Relaxed crystal structures

AgGaSeS (Cc), relaxed in r2SCAN:
{"group": "Cc", "cell": {"a": 8.315, "b": 8.338, "c": 6.71, "beta": 127.41}, "sites": [["Ag", "4a", 0, 0.1449, 0], ["Ga", "4a", 0.0147, 0.3787, 0.5024], ["Se", "4a", 0.1504, 0.1361, 0.746], ["S", "4a", 0.1206, 0.3995, 0.2571]]}

Ga2SeS (R3m), relaxed in r2SCAN:
{"group": "R3m", "cell": {"a": 3.685, "c": 24.614}, "sites": [["Ga", "3a", 0, 0, 0], ["Ga", "3a", 0, 0, 0.0992], ["S", "3a", 0, 0, 0.6249], ["Se", "3a", 0, 0, 0.8141]]}

Se2S (C2), relaxed in r2SCAN:
{"group": "C2", "cell": {"a": 7.637, "b": 4.693, "c": 4.792, "beta": 90.47}, "sites": [["S", "2a", 0, 0.2045, 0], ["Se", "4c", 0.1093, 0.9151, 0.3254]]}

Se8S (C2), relaxed in r2SCAN:
{"group": "C2", "cell": {"a": 7.711, "b": 13.821, "c": 4.92, "beta": 90.55}, "sites": [["S", "2a", 0, 0.0647, 0], ["Se", "4c", 0.1081, 0.9685, 0.3256], ["Se", "2a", 0, 0.4138, 0], ["Se", "4c", 0.1093, 0.3056, 0.3331], ["Se", "2a", 0, 0.7436, 0], ["Se", "4c", 0.1101, 0.6365, 0.3348]]}

Se3S (P3121), relaxed in r2SCAN:
{"group": "P3_121", "cell": {"a": 4.551, "c": 19.335}, "sites": [["S", "3a", 0.1924, 0, "1/3"], ["Se", "3b", 0.2086, 0, "5/6"], ["Se", "6c", 0.0077, 0.2188, 0.4136]]}

Ga2SeS2 (Imm2), relaxed in r2SCANh:
{"group": "Imm2", "cell": {"a": 3.698, "b": 11.449, "c": 5.401}, "sites": [["Ga", "4d", 0, 0.3382, 0], ["Se", "2b", 0, 0.5, 0.2588], ["S", "4d", 0, 0.1697, 0.2399]]}

Se3S (P3121), relaxed in HSEsol:
{"group": "P3_121", "cell": {"a": 4.399, "c": 19.074}, "sites": [["S", "3a", 0.1972, 0, "1/3"], ["Se", "3b", 0.2167, 0, "5/6"], ["Se", "6c", 0.0061, 0.2251, 0.4137]]}

GaS (R-3m), relaxed in r2SCANh:
{"group": "R-3m", "cell": {"a": 3.6, "c": 24.19}, "sites": [["Ga", "6c", 0, 0, 0.0504], ["S", "6c", 0, 0, 0.7607]]}

Se3S (P21/c), relaxed in r2SCAN:
{"group": "P2_1/n", "cell": {"a": 9.193, "b": 9.416, "c": 11.803, "beta": 92.8}, "sites": [["S", "4e", 0.315, 0.5088, 0.2467], ["S", "4e", 0.3998, 0.6677, 0.3474], ["Se", "4e", 0.3204, 0.6511, 0.5208], ["Se", "4e", 0.1312, 0.8168, 0.5386], ["Se", "4e", 0.9132, 0.6904, 0.5127], ["Se", "4e", 0.8319, 0.7132, 0.3231], ["Se", "4e", 0.9207, 0.5147, 0.2277], ["Se", "4e", 0.1293, 0.5925, 0.1402]]}

Se3S (Fddd), relaxed in r2SCAN:
{"group": "Fddd", "origin": 2, "cell": {"a": 11.364, "b": 13.723, "c": 26.473}, "sites": [["S", "32h", 0.8599, 0.9482, 0.9501], ["Se", "32h", 0.7094, 0.9822, 0.0002], ["Se", "32h", 0.7861, 0.0386, 0.0768], ["Se", "32h", 0.7812, 0.9104, 0.135]]}
